Relaxed surfaces of PbNi2V (Pmm2)

Miller indices refer to the conventional cell with roughly a = 3.5 Å, b = 3.6 Å, c = 31.3 Å. A slab's termination, or an adsorbate's site, needn't be the most stable one. Unless it was free, the lattice is the bulk crystal's, which may come from another functional.

A (001) slab (12 Ni, 6 Pb and 6 V atoms), relaxed in RPBE with the first 10 atoms held:
24
Lattice="3.6091 0 0 0 3.6267 0 0 0 43.5882" pbc="T T F"
Pb 0 0 6.033
Ni 1.805 0 8.159
Ni 0 1.813 8.156
V 1.805 1.813 9.895
V 0 0 10.008
Ni 1.805 0 11.756
Ni 0 1.813 11.754
Pb 1.805 1.813 13.898
Pb 0 0 16.618
Pb 1.805 1.813 19.042
Pb 0 0 21.73
Ni 1.805 0 23.885
Ni 0 1.813 23.884
V 0 0 25.701
V 1.805 1.813 25.65
Ni 1.805 0 27.511
Ni 0 1.813 27.504
Ni 0 0 29.296
Ni 1.805 1.813 29.296
V 0 1.813 31.088
V 1.805 0 31.181
Ni 0 0 32.923
Ni 1.805 1.813 32.921
Pb 0 1.813 35.054

A (001) slab with H added as an adsorbate (1 H, 48 Ni, 24 Pb and 24 V atoms), relaxed in RPBE with the first 56 atoms held:
97
Lattice="0 7.2533 0 -7.2182 -3.6267 0 0 0 43.5882" pbc="T T F"
Pb -3.609 -1.813 6.034
Pb -3.609 1.813 6.034
Pb 0 1.813 6.034
Pb 0 5.44 6.034
Ni -5.414 -1.813 8.17
Ni -3.609 0 8.168
Ni 0 0 8.168
Ni -5.414 1.813 8.17
Ni -1.805 1.813 8.17
Ni -3.609 3.627 8.168
Ni 0 3.627 8.168
Ni -1.805 5.44 8.17
V -5.414 0 9.928
V -1.805 0 9.928
V -5.414 3.627 9.928
V -1.805 3.627 9.928
V -3.609 -1.813 9.983
V -3.609 1.813 9.983
V 0 1.813 9.983
V 0 5.44 9.983
Ni -5.414 -1.813 11.786
Ni -3.609 0 11.786
Ni 0 0 11.786
Ni -5.414 1.813 11.786
Ni -1.805 1.813 11.786
Ni -3.609 3.627 11.786
Ni 0 3.627 11.786
Ni -1.805 5.44 11.786
Ni -3.609 -1.813 13.576
Ni -5.414 0 13.575
Ni -1.805 0 13.575
Ni -3.609 1.813 13.576
Ni 0 1.813 13.576
Ni -5.414 3.627 13.575
Ni -1.805 3.627 13.575
Ni 0 5.44 13.576
V -5.414 -1.813 15.429
V -3.609 0 15.379
V 0 0 15.379
V -5.414 1.813 15.429
V -1.805 1.813 15.429
V -3.609 3.627 15.379
V 0 3.627 15.379
V -1.805 5.44 15.429
Ni -3.609 -1.813 17.199
Ni -5.414 0 17.198
Ni -1.805 0 17.198
Ni -3.609 1.813 17.199
Ni 0 1.813 17.199
Ni -5.414 3.627 17.198
Ni -1.805 3.627 17.198
Ni 0 5.44 17.199
Pb -3.609 0 19.356
Pb 0 0 19.356
Pb -3.609 3.627 19.356
Pb 0 3.627 19.356
Pb -5.414 -1.855 22.044
Pb -5.414 1.77 22.047
Pb -1.806 1.771 22.045
Pb -1.803 5.398 22.045
Pb -3.608 -0.039 24.463
Pb -3.609 3.59 24.462
Pb -0.001 3.587 24.463
Pb 0 7.216 24.462
Pb -5.414 -1.905 27.192
Pb -5.414 1.722 27.193
Pb -1.806 1.722 27.192
Pb -1.803 5.348 27.192
Ni -5.414 -0.103 29.33
Ni -1.805 -0.1 29.331
Ni -7.216 1.712 29.333
Ni -3.611 1.712 29.333
Ni -0.002 1.712 29.333
Ni -5.414 3.529 29.329
Ni -1.805 3.527 29.331
Ni -3.607 5.339 29.333
V -7.215 -0.106 31.071
V -3.612 -0.106 31.071
V -7.215 3.529 31.071
V -3.612 3.529 31.071
V -5.414 -1.916 31.219
V -5.414 1.711 31.221
V -1.811 1.711 31.224
V -1.798 5.338 31.224
Ni -1.804 -0.102 32.944
Ni -7.213 1.711 32.948
Ni -3.614 1.711 32.948
Ni -1.805 3.525 32.944
Ni -5.414 -0.092 32.976
Ni -0.018 1.711 32.98
Ni -5.414 3.514 32.975
Ni -3.591 5.338 32.98
H -5.414 -1.912 33.224
Pb -3.571 -0.058 35.094
Pb -3.571 3.481 35.094
Pb -0.038 3.568 35.094
Pb -0.038 7.107 35.094

A (001) slab (48 Ni, 24 Pb and 24 V atoms), relaxed in RPBE with the first 56 atoms held:
96
Lattice="0 7.2533 0 -7.2182 -3.6267 0 0 0 43.5882" pbc="T T F"
Pb -3.609 -1.813 6.034
Pb -3.609 1.813 6.034
Pb 0 1.813 6.034
Pb 0 5.44 6.034
Ni -5.414 -1.813 8.17
Ni -3.609 0 8.168
Ni 0 0 8.168
Ni -5.414 1.813 8.17
Ni -1.805 1.813 8.17
Ni -3.609 3.627 8.168
Ni 0 3.627 8.168
Ni -1.805 5.44 8.17
V -5.414 0 9.928
V -1.805 0 9.928
V -5.414 3.627 9.928
V -1.805 3.627 9.928
V -3.609 -1.813 9.983
V -3.609 1.813 9.983
V 0 1.813 9.983
V 0 5.44 9.983
Ni -5.414 -1.813 11.786
Ni -3.609 0 11.786
Ni 0 0 11.786
Ni -5.414 1.813 11.786
Ni -1.805 1.813 11.786
Ni -3.609 3.627 11.786
Ni 0 3.627 11.786
Ni -1.805 5.44 11.786
Ni -3.609 -1.813 13.576
Ni -5.414 0 13.575
Ni -1.805 0 13.575
Ni -3.609 1.813 13.576
Ni 0 1.813 13.576
Ni -5.414 3.627 13.575
Ni -1.805 3.627 13.575
Ni 0 5.44 13.576
V -5.414 -1.813 15.429
V -3.609 0 15.379
V 0 0 15.379
V -5.414 1.813 15.429
V -1.805 1.813 15.429
V -3.609 3.627 15.379
V 0 3.627 15.379
V -1.805 5.44 15.429
Ni -3.609 -1.813 17.199
Ni -5.414 0 17.198
Ni -1.805 0 17.198
Ni -3.609 1.813 17.199
Ni 0 1.813 17.199
Ni -5.414 3.627 17.198
Ni -1.805 3.627 17.198
Ni 0 5.44 17.199
Pb -3.609 0 19.356
Pb 0 0 19.356
Pb -3.609 3.627 19.356
Pb 0 3.627 19.356
Pb -5.414 -1.755 22.056
Pb -5.414 1.872 22.055
Pb -1.804 1.872 22.055
Pb -1.805 5.499 22.055
Pb -3.609 0.069 24.478
Pb 0 0.069 24.478
Pb -3.609 3.695 24.478
Pb 0 3.696 24.478
Pb -5.414 -1.674 27.215
Pb -5.414 1.953 27.216
Pb -1.806 1.953 27.216
Pb -1.804 5.58 27.216
Ni -3.609 -1.662 29.357
Ni -5.414 0.151 29.355
Ni -1.805 0.15 29.356
Ni -3.609 1.965 29.359
Ni 0 1.965 29.357
Ni -5.414 3.776 29.355
Ni -1.805 3.777 29.356
Ni 0 5.592 29.359
V -3.609 0.154 31.101
V 0 0.154 31.101
V -3.609 3.781 31.101
V 0 3.78 31.101
V -5.414 -1.66 31.244
V -5.414 1.967 31.245
V -1.805 1.967 31.244
V -1.804 5.594 31.244
Ni -3.609 -1.66 32.97
Ni -5.414 0.153 32.966
Ni -1.805 0.154 32.967
Ni -3.609 1.967 32.97
Ni 0 1.967 32.97
Ni -5.414 3.781 32.966
Ni -1.805 3.78 32.967
Ni 0 5.594 32.97
Pb -7.217 -3.474 35.087
Pb -3.61 0.154 35.087
Pb -3.61 3.779 35.087
Pb 0.001 3.781 35.087

A (001) slab with OH added as an adsorbate (1 H, 48 Ni, 1 O, 24 Pb and 24 V atoms), relaxed in RPBE with the first 56 atoms held:
98
Lattice="0 7.2533 0 -7.2182 -3.6267 0 0 0 43.5882" pbc="T T F"
Pb -3.609 -1.813 6.034
Pb -3.609 1.813 6.034
Pb 0 1.813 6.034
Pb 0 5.44 6.034
Ni -5.414 -1.813 8.17
Ni -3.609 0 8.168
Ni 0 0 8.168
Ni -5.414 1.813 8.17
Ni -1.805 1.813 8.17
Ni -3.609 3.627 8.168
Ni 0 3.627 8.168
Ni -1.805 5.44 8.17
V -5.414 0 9.928
V -1.805 0 9.928
V -5.414 3.627 9.928
V -1.805 3.627 9.928
V -3.609 -1.813 9.983
V -3.609 1.813 9.983
V 0 1.813 9.983
V 0 5.44 9.983
Ni -5.414 -1.813 11.786
Ni -3.609 0 11.786
Ni 0 0 11.786
Ni -5.414 1.813 11.786
Ni -1.805 1.813 11.786
Ni -3.609 3.627 11.786
Ni 0 3.627 11.786
Ni -1.805 5.44 11.786
Ni -3.609 -1.813 13.576
Ni -5.414 0 13.575
Ni -1.805 0 13.575
Ni -3.609 1.813 13.576
Ni 0 1.813 13.576
Ni -5.414 3.627 13.575
Ni -1.805 3.627 13.575
Ni 0 5.44 13.576
V -5.414 -1.813 15.429
V -3.609 0 15.379
V 0 0 15.379
V -5.414 1.813 15.429
V -1.805 1.813 15.429
V -3.609 3.627 15.379
V 0 3.627 15.379
V -1.805 5.44 15.429
Ni -3.609 -1.813 17.199
Ni -5.414 0 17.198
Ni -1.805 0 17.198
Ni -3.609 1.813 17.199
Ni 0 1.813 17.199
Ni -5.414 3.627 17.198
Ni -1.805 3.627 17.198
Ni 0 5.44 17.199
Pb -3.609 0 19.356
Pb 0 0 19.356
Pb -3.609 3.627 19.356
Pb 0 3.627 19.356
Pb -5.374 -1.813 22.052
Pb -5.373 1.813 22.054
Pb -1.762 1.813 22.051
Pb -1.762 5.44 22.054
Pb -7.182 0 24.478
Pb -3.573 0 24.475
Pb -7.182 3.627 24.478
Pb -3.573 3.627 24.475
Pb -5.325 -1.813 27.202
Pb -5.331 1.813 27.198
Pb -1.726 1.813 27.202
Pb -1.72 5.44 27.199
Ni -7.129 -1.813 29.344
Ni -5.321 0.001 29.344
Ni -1.718 -0.001 29.344
Ni -7.129 1.813 29.342
Ni -5.321 3.625 29.344
Ni -1.718 3.628 29.344
Ni -3.528 1.813 29.351
Ni -3.511 5.44 29.35
V -7.129 -0.004 31.08
V -3.517 -0.001 31.11
V -7.129 3.631 31.08
V -3.517 3.627 31.11
V -5.297 -1.813 31.205
V -5.329 1.813 31.23
V -1.741 1.813 31.207
V -1.709 5.44 31.231
Ni -7.127 -1.813 32.89
Ni -7.126 1.813 32.947
Ni -5.323 -0.001 32.957
Ni -1.711 0.002 32.966
Ni -3.522 1.813 32.963
Ni -5.323 3.627 32.957
Ni -1.711 3.625 32.966
Ni -3.518 5.44 32.965
Pb -7.126 0.02 35.105
Pb -3.516 -0.002 35.078
Pb -7.126 3.607 35.105
Pb -3.516 3.628 35.078
O -0.101 5.44 36.741
H -6.576 1.813 37.37

A (001) slab with OH added as an adsorbate (1 H, 48 Ni, 1 O, 24 Pb and 24 V atoms), relaxed in RPBE with the first 56 atoms held:
98
Lattice="0 7.2533 0 -7.2182 -3.6267 0 0 0 43.5882" pbc="T T F"
Pb -3.609 -1.813 6.034
Pb -3.609 1.813 6.034
Pb 0 1.813 6.034
Pb 0 5.44 6.034
Ni -5.414 -1.813 8.17
Ni -3.609 0 8.168
Ni 0 0 8.168
Ni -5.414 1.813 8.17
Ni -1.805 1.813 8.17
Ni -3.609 3.627 8.168
Ni 0 3.627 8.168
Ni -1.805 5.44 8.17
V -5.414 0 9.928
V -1.805 0 9.928
V -5.414 3.627 9.928
V -1.805 3.627 9.928
V -3.609 -1.813 9.983
V -3.609 1.813 9.983
V 0 1.813 9.983
V 0 5.44 9.983
Ni -5.414 -1.813 11.786
Ni -3.609 0 11.786
Ni 0 0 11.786
Ni -5.414 1.813 11.786
Ni -1.805 1.813 11.786
Ni -3.609 3.627 11.786
Ni 0 3.627 11.786
Ni -1.805 5.44 11.786
Ni -3.609 -1.813 13.576
Ni -5.414 0 13.575
Ni -1.805 0 13.575
Ni -3.609 1.813 13.576
Ni 0 1.813 13.576
Ni -5.414 3.627 13.575
Ni -1.805 3.627 13.575
Ni 0 5.44 13.576
V -5.414 -1.813 15.429
V -3.609 0 15.379
V 0 0 15.379
V -5.414 1.813 15.429
V -1.805 1.813 15.429
V -3.609 3.627 15.379
V 0 3.627 15.379
V -1.805 5.44 15.429
Ni -3.609 -1.813 17.199
Ni -5.414 0 17.198
Ni -1.805 0 17.198
Ni -3.609 1.813 17.199
Ni 0 1.813 17.199
Ni -5.414 3.627 17.198
Ni -1.805 3.627 17.198
Ni 0 5.44 17.199
Pb -3.609 0 19.356
Pb 0 0 19.356
Pb -3.609 3.627 19.356
Pb 0 3.627 19.356
Pb -5.415 -1.826 22.041
Pb -5.415 1.803 22.047
Pb -1.807 1.795 22.033
Pb -1.805 5.421 22.033
Pb -3.607 -0.016 24.463
Pb -3.607 3.614 24.469
Pb -0.004 3.611 24.462
Pb -0.004 7.24 24.468
Pb -5.418 -1.849 27.17
Pb -5.418 1.774 27.175
Pb -1.809 1.783 27.177
Pb -1.808 5.41 27.177
Ni -5.418 -0.037 29.317
Ni -1.813 -0.032 29.326
Ni -3.611 1.776 29.321
Ni -0.01 1.786 29.323
Ni -5.418 3.597 29.31
Ni -1.805 3.594 29.326
Ni -3.607 5.412 29.323
Ni -0.007 5.402 29.321
V -7.195 -0.027 31.08
V -3.641 -0.027 31.08
V -7.208 3.598 31.053
V -3.628 3.598 31.053
V -5.418 -1.836 31.185
V -5.418 1.768 31.182
V -1.811 1.78 31.211
V -1.807 5.406 31.21
Ni -1.807 -0.031 32.913
Ni -3.601 1.782 32.922
Ni -0.02 1.794 32.921
Ni -5.418 3.589 32.897
Ni -1.81 3.596 32.913
Ni -3.598 5.421 32.921
Ni -0.017 5.409 32.922
Ni -5.418 -0.037 33.009
Pb -7.083 3.62 35.036
Pb -3.754 3.618 35.035
O -5.419 -0.333 35.087
H -5.419 -1.308 35.166
Pb -3.122 0.399 35.3
Pb -0.497 4.027 35.301
